Relaxed surfaces of TiNb2C3 (P-3m1)

Miller indices refer to the conventional cell with roughly a = 3.1 Å, c = 15.3 Å. A slab's termination, or an adsorbate's site, needn't be the most stable one. Unless it was free, the lattice is the bulk crystal's, which may come from another functional.

A (01-14) slab (30 C, 20 Nb and 10 Ti atoms), relaxed in r2SCAN:
60
Lattice="3.1381 0 0 0 18.802 0 0 0 23.7434" pbc="T T F"
C 1.569 4.675 7.323
C 1.569 7.862 7.321
C 1.569 1.487 7.376
C 1.569 11.054 7.438
Nb 0 3.085 7.513
Nb 0 6.277 7.493
Nb 0 9.458 7.535
C 1.569 14.118 7.533
C 1.569 17.155 7.493
Ti 0 12.609 7.611
Nb 0 18.696 7.581
Ti 0 15.627 7.651
C 0 3.088 9.582
Nb 1.569 4.668 9.627
C 0 6.26 9.595
Nb 1.569 7.854 9.612
C 0 9.433 9.634
C 0 18.722 9.642
Nb 1.569 1.516 9.687
Nb 1.569 11.011 9.675
C 0 12.594 9.675
Ti 1.569 14.133 9.74
C 0 15.665 9.698
Ti 1.569 17.173 9.751
Nb 0 3.086 11.827
C 1.569 4.677 11.847
C 1.569 1.495 11.875
Nb 0 6.258 11.886
C 1.569 7.83 11.872
Nb 0 9.402 11.858
C 1.569 10.983 11.897
Nb 0 12.574 11.916
C 1.569 14.165 11.868
Ti 0 15.698 11.889
C 1.569 17.231 11.872
Ti 0 18.763 11.854
Ti 1.569 1.526 14.003
Ti 1.569 17.288 13.992
C 0 18.797 14.045
C 0 3.066 14.069
Nb 1.569 4.648 14.068
C 0 6.227 14.109
Nb 1.569 7.805 14.131
C 0 9.399 14.148
Nb 1.569 10.991 14.116
Nb 1.569 14.143 14.056
C 0 15.739 14.101
C 0 12.571 14.162
Ti 0 0.032 16.093
Ti 0 3.051 16.132
C 1.569 1.542 16.21
Nb 0 6.201 16.209
Nb 0 12.575 16.231
Nb 0 15.765 16.162
C 1.569 4.606 16.306
Nb 0 9.382 16.251
C 1.569 17.306 16.251
C 1.569 7.797 16.423
C 1.569 10.984 16.42
C 1.569 14.172 16.368
